Relaxed crystal structures

Ti2TaAlC2 (P63/mmc), relaxed in r2SCAN:
{"group": "P6_3/mmc", "cell": {"a": 3.102, "c": 18.639}, "sites": [["Ti", "4f", "1/3", "2/3", 0.1298], ["Ta", "2a", 0, 0, 0], ["Al", "2b", 0, 0, 0.25], ["C", "4f", "1/3", "2/3", 0.5716]]}
